Relaxed point defects in LaNb3O9 (C2/m)

Each is one defect in a periodic cell, named by the atoms that it adds and removes. Nearby atoms may have rearranged, and its site needn't be the most stable one. Unless it was free, the lattice is the bulk crystal's, which may come from another functional.

One interstitial Ag atom (AgLa6Nb18O54, charge +2, atomic moments summing to 0.9 μB), loosely relaxed in r2SCAN:
79
Lattice="-5.5969 0 7.9784 -8.3478 8.3061 0.0385 -8.3478 -8.3061 0.0385" pbc="T T T"
La -2.733 0.029 0.019
O -8.64 2.298 0.05
La -5.488 2.76 0.032
O -5.511 5.459 0.025
O -8.631 -2.308 0.073
O -10.772 -0.004 0.06
Ag -8.537 -0.008 0.052
O -12.55 -1.35 1.643
O -9.7 -4.117 1.728
O -12.54 1.355 1.671
O -6.914 1.377 1.737
O -12.439 4.092 1.714
O -9.705 4.093 1.727
O -9.823 -6.957 1.784
O -12.449 -4.128 1.838
O -6.858 -4.026 1.756
O -6.939 -1.358 1.789
O -6.896 4.026 1.782
O -9.787 6.987 1.793
O -4.216 -1.442 2.033
O -15.268 -1.337 2.01
O -4.177 1.416 1.963
Nb -14.049 -2.786 2.053
Nb -8.341 -2.668 2.103
Nb -16.676 0.123 2.059
O -15.217 1.347 2.105
Nb -8.326 2.652 2.145
Nb -13.936 2.873 2.118
Nb -10.932 5.518 2.059
Nb -11.02 -5.433 2.185
Nb -5.475 -0.004 2.186
O -9.875 -1.46 2.287
Nb -11.196 -0.01 2.266
O -9.857 1.422 2.254
O -8.194 -2.925 4.018
O -13.775 -2.814 4.004
O -17.078 -0.042 3.966
O -5.772 0.027 4.039
O -13.782 2.866 4.032
O -8.198 2.851 4.027
O -11.065 5.435 3.995
O -10.952 -5.425 4.065
O -11.684 0.016 4.07
Nb -16.802 -0.007 5.795
O -15.444 1.425 5.83
Nb -8.293 -2.884 5.917
Nb -13.931 -2.642 5.873
O -15.491 -1.477 5.875
O -9.83 -1.455 5.911
Nb -5.618 -0.104 5.946
Nb -11.081 0.012 5.903
Nb -13.938 2.664 5.939
Nb -11.216 5.45 5.894
O -12.515 -6.969 5.985
Nb -11.323 -5.514 6
O -9.785 1.413 5.979
Nb -8.18 2.822 5.971
O -12.48 6.951 6.084
O -7.075 -1.341 6.203
O -7.038 1.306 6.227
O -12.481 4.051 6.248
O -9.679 4.216 6.201
O -9.7 -4.201 6.335
O -15.261 -4.105 6.334
O -12.476 -4.007 6.26
O -12.571 -1.349 6.331
O -12.514 1.412 6.339
O -18.16 -1.346 6.412
O -18.133 1.336 6.391
O -15.309 4.096 6.367
La -16.715 -2.683 8.02
La -11.102 -2.695 8.002
O -8.629 -2.514 7.991
O -10.829 -0.053 7.98
La -19.583 0.014 8.022
La -16.696 2.635 8.026
O -8.618 2.641 7.961
O -19.555 2.683 8.028
O -22.124 0.034 8.051

One interstitial Cl atom (ClLa6Nb18O54, charge -1), loosely relaxed in r2SCAN:
79
Lattice="-5.5969 0 7.9784 -8.3478 8.3061 0.0385 -8.3478 -8.3061 0.0385" pbc="T T T"
O -3.014 -2.593 0.037
La -2.83 -0.045 0.019
La -5.54 2.811 0.036
O -13.734 -2.877 0.087
La -11.185 -2.815 0.052
La -13.846 -0.002 0.115
O -11.315 0.117 0.052
O -8.34 2.771 0.092
O -9.859 -1.556 1.738
O -4.17 1.385 1.73
O -6.776 1.473 1.709
O -10.026 1.601 1.713
O -9.843 -7.008 1.818
O -6.809 -4.121 1.818
O -12.495 -1.364 1.795
O -12.477 4.122 1.798
O -9.747 -4.181 1.859
Nb -8.268 -2.875 1.925
O -6.848 -1.457 1.864
O -15.209 -1.274 1.852
O -9.694 4.097 1.853
O -6.922 4.068 1.91
O -9.73 6.975 1.851
O -12.511 -4.141 1.987
O -4.115 -1.337 1.999
O -12.579 1.33 1.959
O -15.279 1.428 1.958
Nb -10.891 5.494 2.018
Nb -14.06 -2.812 2.094
Nb -16.654 0.114 2.112
Nb -11.1 -5.524 2.163
Nb -10.978 -0.087 2.19
Nb -5.523 -0.084 2.196
Nb -8.335 2.487 2.183
Nb -13.813 2.753 2.3
Cl -8.625 0.276 3.581
O -8.356 -2.895 3.925
O -11.09 -5.562 4.04
O -13.94 -2.708 4.045
O -16.695 -0.078 4.029
O -11.474 -0.042 4.04
O -8.289 3.085 4.007
O -11.182 5.522 3.964
O -5.55 0.077 4.064
O -13.87 2.834 4.147
Nb -8.472 -2.766 5.764
Nb -11.163 5.522 5.828
Nb -14.011 -2.781 5.932
Nb -8.328 2.717 5.903
Nb -11.318 -5.585 5.986
O -9.751 -1.347 5.986
Nb -5.625 -0.138 6.037
Nb -16.677 0.028 5.95
Nb -11.333 0.02 5.954
O -12.529 -6.983 6.134
O -7.033 -1.417 6.142
O -18.085 1.396 6.099
O -9.752 4.195 6.093
O -15.354 -4.131 6.235
O -12.483 -4.079 6.166
O -9.796 -4.113 6.235
O -12.517 -1.451 6.223
O -7.08 1.3 6.184
O -15.358 1.418 6.15
O -9.812 1.432 6.223
Nb -13.996 2.88 6.167
O -12.486 4.144 6.19
O -12.442 6.978 6.21
O -15.413 -1.459 6.269
O -18.121 -1.381 6.276
O -12.482 1.476 6.289
O -15.463 4.116 6.273
O -13.869 -2.802 8.003
La -11.146 -2.747 8.001
O -10.917 -0.206 7.973
O -22.261 0.023 8.05
O -19.321 2.627 8.004
La -16.808 2.724 7.987
O -8.577 2.918 7.965

One interstitial Cl atom (ClLa6Nb18O54, charge +1), loosely relaxed in r2SCAN:
79
Lattice="-5.5969 0 7.9784 -8.3478 8.3061 0.0385 -8.3478 -8.3061 0.0385" pbc="T T T"
La -2.757 -0.01 0.043
La -5.489 2.824 0.04
O -11.291 -5.356 0.068
O -13.715 -2.949 0.085
La -11.125 -2.866 0.086
La -5.493 -2.649 0.072
O -2.96 -2.564 0.084
La -13.889 0.002 0.092
La -11.081 2.806 0.107
O -8.398 8.246 0.063
O -6.825 -4.076 1.725
O -12.479 -1.349 1.712
O -12.519 4.13 1.717
O -9.758 -6.949 1.85
O -9.81 -1.402 1.762
O -15.172 -1.277 1.835
O -15.214 1.403 1.818
O -6.821 1.446 1.765
O -4.145 1.413 1.777
O -9.763 -4.088 1.895
Nb -8.305 -2.677 1.936
O -6.859 -1.382 1.88
O -9.779 1.379 1.858
O -9.764 4.058 1.877
O -6.937 4.113 1.924
O -12.512 -4.134 2.006
O -4.118 -1.32 2.044
O -9.702 6.966 1.988
Nb -14 -2.811 2.107
O -12.509 1.404 2.074
Nb -8.302 2.613 2.085
Nb -10.926 5.539 2.069
Nb -11.004 -5.485 2.194
Nb -11.13 -0.007 2.238
Nb -16.595 0.087 2.158
Nb -5.501 0.017 2.253
Nb -13.919 2.841 2.258
O -8.345 -2.857 3.92
O -16.44 -0.047 4.039
O -8.332 2.619 3.997
O -11.245 5.415 3.994
O -11.072 -5.353 4.078
O -13.871 -2.645 4.05
O -11.048 -0.071 4.078
O -5.687 0.101 4.089
O -13.998 2.911 4.094
Cl -19.245 0.119 4.333
O -18.491 0.911 5.605
Nb -8.456 -2.756 5.767
Nb -13.956 -2.756 5.94
Nb -8.296 2.711 5.91
Nb -11.082 5.553 5.854
Nb -11.354 -5.503 5.997
Nb -16.515 0.019 5.994
Nb -11.302 0.063 6.034
O -15.419 -4.047 6.085
O -9.837 -1.477 6.08
O -7.117 -1.328 6.087
Nb -5.608 -0.122 6.078
O -15.536 1.611 6.086
Nb -13.958 2.998 6.098
O -9.817 4.056 6.069
O -12.663 -6.864 6.178
O -12.528 -1.403 6.203
O -12.52 1.483 6.169
O -12.483 4.17 6.215
O -9.701 -4.241 6.273
O -12.465 -4.028 6.293
O -17.957 -1.54 6.329
O -15.299 -1.353 6.344
O -7.072 1.322 6.274
O -9.751 1.358 6.29
O -15.386 4.237 6.326
O -12.436 6.969 6.275
O -17.04 0.378 7.879
O -19.135 2.405 7.873
O -13.962 -2.792 7.998
O -10.938 -0.151 7.997
O -13.96 2.737 8.016

One interstitial Cl atom (ClLa6Nb18O54, charge +3), loosely relaxed in r2SCAN:
79
Lattice="-5.5969 0 7.9784 -8.3478 8.3061 0.0385 -8.3478 -8.3061 0.0385" pbc="T T T"
La -2.8 -0.116 0.015
Cl -8.863 0.43 0.049
O -2.955 2.867 0.022
La -11.134 -2.809 0.063
O -8.542 -2.569 0.073
O -10.435 0.178 0.053
O -8.776 2.038 0.052
La -5.495 2.768 0.062
O -12.449 -1.344 1.596
O -12.482 1.334 1.578
O -9.8 -7.012 1.677
O -9.715 4.051 1.72
O -9.76 6.89 1.703
O -6.888 -4.031 1.808
O -6.874 -1.379 1.835
O -4.173 1.404 1.779
O -6.903 1.474 1.795
O -12.455 4.12 1.837
O -6.933 4.084 1.751
O -12.477 -4.143 1.914
O -9.754 -4.108 1.924
Nb -8.397 -2.607 2.028
O -4.141 -1.368 1.972
O -15.162 -1.295 2.048
Nb -16.674 -0.102 1.995
Nb -14.081 2.826 2.023
Nb -13.964 -2.875 2.118
O -15.26 1.348 2.06
Nb -11.046 5.482 2.14
Nb -10.949 -5.572 2.156
O -9.859 -1.383 2.193
Nb -5.553 0.031 2.174
Nb -8.379 2.717 2.298
Nb -11.241 0.046 2.379
O -9.817 1.411 2.429
O -17.228 -0.054 3.905
O -13.653 2.878 3.944
O -11.015 -5.697 4.044
O -8.15 -2.866 3.985
O -13.832 -2.769 4.027
O -5.689 0.131 4.042
O -10.97 5.502 4.034
O -11.764 0 4.131
O -8.177 2.938 4.098
O -15.398 1.403 5.646
Nb -16.826 0.021 5.68
Nb -13.984 2.715 5.741
Nb -8.338 -2.836 5.828
Nb -11.336 -5.516 5.927
Nb -13.977 -2.627 5.927
O -15.451 -1.405 5.944
Nb -5.588 -0.132 5.941
O -9.759 -1.38 5.969
Nb -11.184 0.046 6.002
Nb -11.215 5.41 5.96
O -12.413 6.983 6.042
O -9.716 -4.21 6.135
O -9.769 1.404 6.137
Nb -8.171 2.759 6.053
O -12.503 -6.973 6.153
O -12.485 -4.05 6.157
O -7.007 -1.394 6.215
O -9.71 4.186 6.185
O -15.291 -4.104 6.265
O -12.509 -1.419 6.321
O -7.035 1.264 6.292
O -12.515 1.486 6.331
O -15.31 4.045 6.316
O -12.524 4.078 6.276
O -18.046 -1.323 6.495
O -18.075 1.328 6.462
O -11.086 -5.442 7.982
O -19.426 -2.818 8.04
La -11.15 -2.725 7.997
O -8.651 -2.698 7.967
La -19.559 -0.068 8.017
O -10.943 -0.08 7.994
O -22.088 -0.049 8.044
La -16.851 2.893 8

One interstitial Cl atom (ClLa6Nb18O54, atomic moments summing to 0.8 μB), loosely relaxed in r2SCAN:
79
Lattice="-5.5969 0 7.9784 -8.3478 8.3061 0.0385 -8.3478 -8.3061 0.0385" pbc="T T T"
O -2.982 -2.614 0.034
La -2.806 -0.076 0.03
O -8.322 8.269 0.04
O -13.733 -2.954 0.091
La -13.882 0.015 0.079
O -8.362 2.763 0.07
O -6.738 1.473 1.649
O -4.132 1.365 1.687
O -9.988 1.513 1.741
O -9.83 -6.959 1.791
O -6.815 -4.085 1.755
O -12.518 -1.403 1.768
O -12.478 4.113 1.787
O -9.809 -4.113 1.914
Nb -8.292 -2.852 1.919
O -9.812 -1.445 1.876
O -6.902 -1.402 1.894
O -15.209 -1.269 1.855
O -15.291 1.44 1.925
O -9.71 4.068 1.881
O -9.759 6.986 1.882
O -12.571 -4.197 2.026
O -4.152 -1.384 1.969
O -12.612 1.335 1.96
O -6.996 4.074 1.964
Nb -10.893 5.48 2.024
Nb -14.114 -2.821 2.074
Nb -16.682 0.14 2.083
Nb -8.329 2.459 2.051
Nb -11.133 -5.503 2.209
Nb -11.11 -0.103 2.161
Nb -5.509 -0.085 2.192
Nb -13.85 2.779 2.257
Cl -8.389 0.419 3.759
O -8.327 -2.894 3.923
O -13.896 -2.669 4.022
O -16.709 -0.063 4.009
O -8.364 2.805 4.011
O -11.212 5.526 3.962
O -11.109 -5.584 4.071
O -11.354 -0.009 4.051
O -5.443 0.088 4.065
O -13.921 2.849 4.117
Nb -8.468 -2.787 5.757
Nb -11.13 5.507 5.818
Nb -13.972 -2.672 5.897
Nb -16.705 0.065 5.911
Nb -11.355 -5.554 6.015
O -9.754 -1.385 5.996
Nb -5.6 -0.172 6.019
Nb -11.273 0.069 5.978
Nb -8.231 2.737 6.018
O -9.735 4.175 6.033
O -15.329 -4.126 6.099
O -7.035 -1.417 6.104
O -18.115 1.382 6.102
Nb -13.987 2.89 6.096
O -12.532 -6.988 6.189
O -12.51 -4.062 6.221
O -9.793 -4.137 6.242
O -15.451 -1.466 6.218
O -12.509 -1.426 6.223
O -15.363 1.411 6.151
O -12.49 4.129 6.185
O -12.441 6.95 6.238
O -18.131 -1.397 6.284
O -7.038 1.291 6.278
O -9.781 1.399 6.303
O -12.49 1.472 6.273
O -15.458 4.098 6.278
O -16.896 -5.297 8.007
La -16.745 -2.763 8.019
O -14.015 -2.772 8
La -11.117 -2.721 7.996
O -10.925 -0.241 7.977
O -16.932 0.097 8.018
O -19.315 2.622 8.009
La -16.785 2.701 7.991
La -11.112 2.824 7.992

One interstitial Cl atom (ClLa6Nb18O54, charge +2, atomic moments summing to 0.9 μB), loosely relaxed in r2SCAN:
79
Lattice="-5.5969 0 7.9784 -8.3478 8.3061 0.0385 -8.3478 -8.3061 0.0385" pbc="T T T"
O -5.337 -0.139 0.026
La -2.776 -0.019 0.045
O -8.355 2.743 0.039
La -5.507 2.813 0.042
O -11.264 -5.385 0.075
O -13.753 -2.903 0.075
La -11.117 -2.868 0.089
La -5.49 -2.647 0.077
O -2.973 -2.571 0.086
La -13.895 0.002 0.121
La -11.091 2.806 0.111
O -8.345 8.245 0.06
O -6.827 -4.084 1.72
O -12.483 -1.352 1.716
O -12.52 4.134 1.733
O -9.82 -1.417 1.771
O -15.224 1.406 1.836
O -9.784 1.37 1.842
O -6.831 1.442 1.767
O -4.169 1.425 1.779
O -9.806 -7.013 1.917
O -9.756 -4.107 1.91
Nb -8.302 -2.682 1.939
O -6.852 -1.393 1.866
O -15.171 -1.285 1.858
O -9.766 4.046 1.876
O -6.931 4.105 1.929
O -12.51 -4.131 1.961
O -9.687 6.949 1.971
Nb -14.002 -2.819 2.116
O -4.096 -1.3 2.058
O -12.521 1.394 2.072
Nb -8.31 2.606 2.087
Nb -10.915 5.534 2.066
Nb -11.02 -5.478 2.186
Nb -11.137 -0.007 2.24
Nb -5.504 0.012 2.234
Nb -16.579 0.075 2.166
Nb -13.91 2.845 2.27
O -8.336 -2.838 3.923
O -16.484 -0.063 4.048
O -8.333 2.619 4.003
O -11.216 5.44 3.999
O -11.111 -5.379 4.072
O -13.864 -2.677 4.055
O -11.069 -0.067 4.08
O -5.676 0.095 4.082
O -13.991 2.915 4.101
Cl -19.279 0.096 4.33
O -18.503 0.908 5.495
Nb -8.461 -2.755 5.766
Nb -8.301 2.713 5.912
Nb -11.073 5.525 5.863
Nb -11.368 -5.479 6.003
Nb -13.956 -2.751 5.95
Nb -16.501 -0.003 6.01
Nb -11.304 0.067 6.03
O -15.425 -4.041 6.086
O -9.803 -1.445 6.09
O -7.08 -1.345 6.112
Nb -5.644 -0.083 6.052
O -15.533 1.608 6.086
Nb -13.966 2.998 6.102
O -9.798 4.064 6.102
O -12.648 -6.853 6.159
O -9.703 -4.23 6.246
O -12.515 -1.409 6.209
O -12.502 1.497 6.18
O -12.495 4.194 6.204
O -12.364 7.063 6.19
O -12.468 -4.015 6.323
O -17.949 -1.528 6.298
O -7.056 1.328 6.291
O -9.746 1.361 6.284
O -15.389 4.235 6.335
O -15.272 -1.341 6.362
O -17.071 0.383 7.855
O -19.115 2.395 7.852
O -13.987 -2.802 8.004

One interstitial N atom (La6NNb18O54, charge -3), loosely relaxed in r2SCAN:
79
Lattice="-5.5969 0 7.9784 -8.3478 8.3061 0.0385 -8.3478 -8.3061 0.0385" pbc="T T T"
O -8.545 -2.743 0.123
O -5.373 -0.283 0.101
O -16.439 -0.112 0.102
O -13.65 2.599 0.065
La -11.109 2.68 0.077
O -11.458 -5.276 0.196
O -12.464 -1.234 1.251
O -6.863 -4.089 1.694
O -7.015 1.286 1.74
O -9.808 1.456 1.737
O -9.773 4.1 1.732
O -9.68 6.825 1.735
O -9.875 -7.118 1.784
O -4.295 1.471 1.798
O -6.792 3.919 1.861
O -12.478 4.146 1.865
O -6.825 -1.551 1.954
O -9.884 -1.516 1.957
O -12.568 1.336 1.989
O -15.323 1.368 1.963
Nb -8.286 2.882 2.031
Nb -10.964 -5.612 2.065
O -9.564 -4.321 2.064
Nb -8.381 -2.734 2.096
O -14.975 -1.304 2.133
O -4.038 -1.315 2.072
Nb -16.574 -0.258 2.069
Nb -5.664 0.036 2.076
Nb -14.056 2.766 2.145
O -12.198 -3.748 2.19
Nb -11.09 0.067 2.217
Nb -11.119 5.52 2.215
Nb -13.252 -2.275 2.767
N -12.167 -1.096 3.802
O -11.334 -5.587 3.991
O -8.281 -2.78 4.033
O -16.847 -0.089 3.989
O -10.43 0.611 4.004
O -8.269 2.599 3.969
O -13.986 2.887 4.023
O -10.89 5.521 4.045
O -5.708 0.069 4.053
O -14.208 -3.083 4.242
Nb -11.272 -0.24 5.5
Nb -8.472 2.702 5.831
Nb -11.153 -5.544 5.853
Nb -8.227 -2.83 5.942
Nb -16.718 -0.115 5.922
O -15.447 1.427 5.926
O -9.704 4.123 5.935
O -9.839 -1.409 5.989
Nb -5.649 0.106 5.96
O -18.216 1.329 6.044
O -12.472 1.284 6.045
Nb -13.914 2.552 5.968
O -12.499 4.014 5.963
Nb -11.339 5.505 6.006
O -9.776 -4.173 6.131
Nb -13.994 -2.964 6.123
O -12.548 6.957 6.074
O -12.568 -6.921 6.16
O -15.487 -1.537 6.152
O -7.067 -1.328 6.236
O -12.59 -1.562 6.267
O -18.179 -1.37 6.346
O -15.388 4.063 6.265
O -15.407 -4.308 6.372
O -12.484 -4.174 6.386
O -7.104 1.291 6.405
O -9.78 1.37 6.428
O -10.974 5.176 7.849
O -16.76 0.293 7.909
O -13.864 2.698 7.908
La -16.789 -2.845 7.999
La -11.162 -2.72 7.986
O -8.685 -2.634 7.951
La -8.501 -0.112 7.985
La -19.526 0.112 7.984
La -11.217 2.773 7.999

One interstitial N atom (La6NNb18O54, charge -1), loosely relaxed in r2SCAN:
79
Lattice="-5.5969 0 7.9784 -8.3478 8.3061 0.0385 -8.3478 -8.3061 0.0385" pbc="T T T"
La -5.549 -2.756 0.025
O -2.948 -2.762 0.031
La -2.856 -0.02 0.035
La -5.527 2.81 0.032
O -3.065 2.967 0.026
O -5.338 5.287 0.038
O -5.612 -5.483 0.07
O -8.134 -2.871 0.056
O -16.576 0.105 0.121
La -13.918 0.079 0.078
O -9.812 -6.947 1.689
O -9.818 -1.386 1.748
O -9.795 6.99 1.726
O -12.518 -1.397 1.769
O -15.189 -1.307 1.787
O -12.571 1.37 1.832
O -6.855 1.416 1.756
O -4.162 1.385 1.805
O -12.485 4.13 1.834
O -6.923 4.083 1.849
O -9.768 -4.043 1.857
O -6.883 -1.352 1.892
O -4.194 -1.377 1.856
Nb -8.337 -2.605 1.976
O -9.851 1.448 1.972
Nb -8.333 2.637 1.97
O -9.751 4.109 2.001
Nb -10.984 -5.478 2.077
O -12.521 -4.143 2.111
O -6.872 -4.022 2.081
O -15.272 1.339 2.137
Nb -14.019 2.846 2.149
Nb -10.991 5.514 2.074
Nb -14.023 -2.805 2.151
Nb -11.176 0.005 2.158
Nb -16.699 -0.001 2.254
Nb -5.5 0.024 2.256
O -10.976 -5.628 4.004
O -8.432 -2.681 3.967
O -11.158 -0.025 4.042
O -8.23 2.66 3.958
O -11.23 5.665 4.009
O -14.063 -2.644 4.068
O -16.511 -0.943 4.076
O -5.599 0.056 4.099
N -17.515 0.232 4.086
O -13.737 2.786 4.068
Nb -8.406 -2.735 5.83
Nb -8.408 2.762 5.809
Nb -11.242 -5.528 5.873
Nb -16.672 0.028 5.931
Nb -13.962 2.859 5.943
Nb -11.235 5.602 5.896
O -12.448 -4.038 6.003
Nb -14.038 -2.801 5.984
Nb -11.333 0.01 6.01
O -15.342 1.381 5.952
O -9.748 4.186 5.964
O -12.466 -6.974 6.102
Nb -5.659 0.032 6.139
O -15.445 4.086 6.117
O -15.366 -4.161 6.239
O -12.557 -1.404 6.167
O -9.806 -1.404 6.158
O -7.069 -1.343 6.215
O -9.776 1.414 6.198
O -12.498 4.122 6.227
O -9.775 -4.137 6.251
O -7.098 1.342 6.276
O -12.505 1.483 6.281
O -12.516 6.965 6.262
O -15.402 -1.486 6.41
O -18.178 -1.373 6.409
O -18.1 1.499 6.385
La -16.816 -2.783 8.028
O -10.97 -0.067 7.973
O -16.835 0.161 7.998
La -16.768 2.756 8.022
O -14.122 2.751 8.007

One interstitial N atom (La6NNb18O54, charge +1), loosely relaxed in r2SCAN:
79
Lattice="-5.5969 0 7.9784 -8.3478 8.3061 0.0385 -8.3478 -8.3061 0.0385" pbc="T T T"
La -2.779 -0.053 0.046
O -2.931 2.729 0.034
La -11.16 -2.72 0.07
O -8.48 -2.699 0.051
La -5.544 -2.741 0.066
O -11.112 -0.055 0.076
La -11.238 2.693 0.052
La -5.457 2.796 0.114
O -9.709 4.067 1.63
O -12.589 1.351 1.677
O -9.795 -7.008 1.787
O -12.48 -4.153 1.845
O -12.547 -1.425 1.827
O -6.908 -1.412 1.791
O -15.297 1.334 1.844
O -6.899 4.079 1.806
O -9.818 6.943 1.797
O -9.77 -4.108 1.891
O -6.873 -4.072 1.859
O -6.878 1.426 1.907
O -4.184 1.398 1.857
O -12.454 4.099 1.942
O -9.826 1.47 1.969
Nb -8.315 -2.726 2.107
O -9.828 -1.455 2.108
O -4.151 -1.44 2.085
O -15.208 -1.349 2.081
Nb -16.696 -0.129 2.051
Nb -11.075 0.017 2.087
Nb -5.52 -0.043 2.143
Nb -14.034 2.712 2.091
Nb -10.97 -5.564 2.18
Nb -8.287 2.723 2.206
Nb -11.029 5.406 2.161
Nb -13.911 -2.835 2.266
O -8.15 -2.864 4.014
O -16.94 0.036 3.986
O -5.692 0.013 4.035
O -11.441 0.171 4.002
O -13.87 2.57 4.002
O -8.362 2.811 4.049
O -10.854 5.399 4.035
O -11.089 -5.59 4.067
O -13.894 -2.906 4.116
Nb -11.026 -0.06 5.832
Nb -8.288 -2.912 5.922
O -9.809 -1.477 5.855
Nb -5.632 -0.101 5.949
Nb -16.866 0.02 5.852
Nb -14.093 2.652 5.885
Nb -11.277 5.403 5.947
Nb -11.368 -5.528 5.989
O -15.402 -1.29 6.037
O -15.821 1.704 5.968
Nb -8.221 2.807 6.028
O -12.448 6.995 6.011
O -9.641 -4.274 6.108
Nb -13.955 -2.559 6.086
O -9.807 1.406 6.136
O -12.56 4.06 6.067
O -12.648 -6.883 6.202
O -15.419 -4.022 6.207
O -12.434 -3.961 6.205
O -12.535 -1.298 6.237
O -7.125 -1.297 6.19
O -18.117 -1.409 6.302
O -7.048 1.329 6.252
O -9.767 4.144 6.302
O -18.337 1.266 6.433
O -15.241 4.178 6.418
O -12.427 1.452 6.482
N -13.648 1.155 7.235
O -11.03 -5.32 7.999
O -19.47 -2.764 8.026
O -8.696 -2.62 7.972
La -19.55 -0.166 8.041
O -10.822 -0.187 7.999
O -13.822 2.411 7.961
O -13.819 8.166 8.008

One interstitial N atom (La6NNb18O54, charge +3), loosely relaxed in r2SCAN:
79
Lattice="-5.5969 0 7.9784 -8.3478 8.3061 0.0385 -8.3478 -8.3061 0.0385" pbc="T T T"
O -2.92 2.695 0.031
O -2.911 -2.809 0.06
La -5.425 -2.734 0.06
O -13.864 -2.626 0.129
O -16.49 -0.141 0.079
La -13.86 -0.059 0.144
La -5.549 2.766 0.058
La -11.043 2.886 0.131
La -11.168 -2.927 0.192
O -6.858 -4.19 1.609
O -6.877 -1.477 1.718
O -9.729 -6.913 1.804
O -12.523 -4.186 1.78
O -4.175 -1.363 1.804
O -12.502 -1.343 1.799
O -12.529 4.124 1.805
O -6.906 4.108 1.817
O -9.802 -4.154 1.918
Nb -8.309 -2.947 1.913
O -9.793 -1.454 1.936
Nb -16.643 0.093 1.884
O -15.186 1.349 1.927
O -6.868 1.462 1.852
O -9.748 4.12 1.915
O -9.8 7.034 1.874
O -4.146 1.339 1.952
O -12.499 1.366 1.973
O -9.803 1.452 1.981
Nb -5.681 -0.06 2.091
Nb -10.986 5.593 2.085
Nb -11.157 -5.594 2.231
Nb -14.034 -2.775 2.175
Nb -8.351 2.716 2.178
O -15.251 -1.306 2.308
Nb -11.014 -0.091 2.271
Nb -13.817 2.745 2.299
O -8.306 -2.744 3.902
O -5.709 -0.107 3.993
O -8.268 2.807 4.044
O -11.145 5.507 4.034
O -11.204 -5.334 4.095
O -13.667 -3.009 4.081
O -11.108 -0.144 4.115
O -17.242 0.083 4.097
O -13.946 2.888 4.107
N -18.336 0.662 4.343
O -18.346 1.024 5.547
O -14.996 -1.147 5.742
Nb -8.461 -2.767 5.754
Nb -5.614 -0.167 5.865
Nb -11.062 5.568 5.912
Nb -11.444 -5.5 6.017
Nb -13.971 -2.837 5.955
Nb -11.369 0.023 6.008
O -15.673 1.686 5.992
Nb -8.31 2.663 5.983
O -12.63 -6.932 6.115
O -15.517 -3.953 6.128
O -12.607 1.421 6.123
O -9.788 1.407 6.093
Nb -13.955 3 6.116
O -12.337 7.077 6.088
O -9.776 -4.154 6.16
O -7.057 -1.333 6.232
Nb -16.372 -0.034 6.17
O -6.984 1.321 6.246
O -12.455 4.157 6.247
O -15.367 4.274 6.229
O -17.887 -1.459 6.27
O -12.418 -1.528 6.321
O -9.724 -1.359 6.27
O -9.799 4.135 6.325
O -12.574 -4.115 6.546
O -19.031 2.335 7.789
O -14.251 -2.65 7.985
La -8.437 0 7.963
O -16.757 0.17 7.991
O -10.966 0.153 7.999
O -14.044 2.69 8.001

One interstitial N atom (La6NNb18O54, charge -2, atomic moments summing to 0.7 μB), loosely relaxed in r2SCAN:
79
Lattice="-5.5969 0 7.9784 -8.3478 8.3061 0.0385 -8.3478 -8.3061 0.0385" pbc="T T T"
La -5.545 -2.716 0.03
O -8.59 -2.831 0.14
O -5.384 -0.242 0.114
O -16.485 -0.054 0.094
O -13.632 2.517 0.084
La -5.507 2.894 0.074
O -11.304 -5.424 0.167
O -12.388 -1.285 1.456
O -9.711 1.489 1.612
O -9.794 4.128 1.647
O -6.855 -4.096 1.714
O -4.233 1.422 1.8
O -6.924 1.46 1.85
O -12.479 4.147 1.835
O -9.686 6.82 1.772
O -9.827 -7.13 1.879
O -12.406 -3.975 1.947
O -9.831 -1.49 1.95
O -6.871 -1.493 1.922
O -15.02 -1.328 2.028
Nb -16.626 -0.231 2.026
O -15.274 1.342 1.991
Nb -8.247 3.04 1.959
O -6.806 4.192 2.005
Nb -10.949 -5.638 2.079
O -9.658 -4.255 2.104
Nb -8.349 -2.748 2.123
O -4.073 -1.336 2.086
Nb -10.945 0.148 2.095
Nb -5.683 0.077 2.054
O -12.514 1.343 2.075
Nb -14.028 2.737 2.154
Nb -11.154 5.539 2.229
Nb -13.516 -2.524 2.544
N -12.364 -1.357 3.897
O -10.518 0.458 3.923
O -8.457 2.707 3.909
O -11.388 -5.482 4
O -8.277 -2.812 4.049
O -16.73 -0.1 3.996
O -5.681 0.034 4.04
O -14.007 2.934 4.049
O -10.873 5.48 4.058
O -14.076 -3.151 4.251
Nb -11.398 -0.369 5.443
Nb -11.136 -5.568 5.845
Nb -8.526 2.68 5.777
Nb -16.659 -0.116 5.894
Nb -5.643 0.113 5.922
O -12.53 1.22 5.929
Nb -8.219 -2.819 5.967
O -9.877 -1.411 5.984
O -18.156 1.36 5.969
Nb -13.854 2.569 5.954
O -12.396 3.986 5.969
Nb -11.319 5.544 6.021
O -15.397 1.432 6.082
O -12.569 6.943 6.06
O -12.531 -6.956 6.15
O -9.768 -4.177 6.203
Nb -13.997 -3.055 6.153
O -15.449 -1.543 6.179
O -7.073 -1.306 6.231
O -9.705 4.157 6.169
O -15.44 -4.303 6.297
O -18.146 -1.355 6.339
O -7.135 1.306 6.269
O -15.369 4.08 6.321
O -12.466 -4.196 6.447
O -12.629 -1.578 6.365
O -9.842 1.413 6.363
La -8.535 -0.059 7.943
O -16.864 0.3 7.926
O -13.64 2.801 7.929
O -11.091 5.37 7.939
La -16.741 -2.873 8.017
O -8.686 -2.567 7.952
La -19.474 0.06 8.028
La -16.747 2.72 7.988
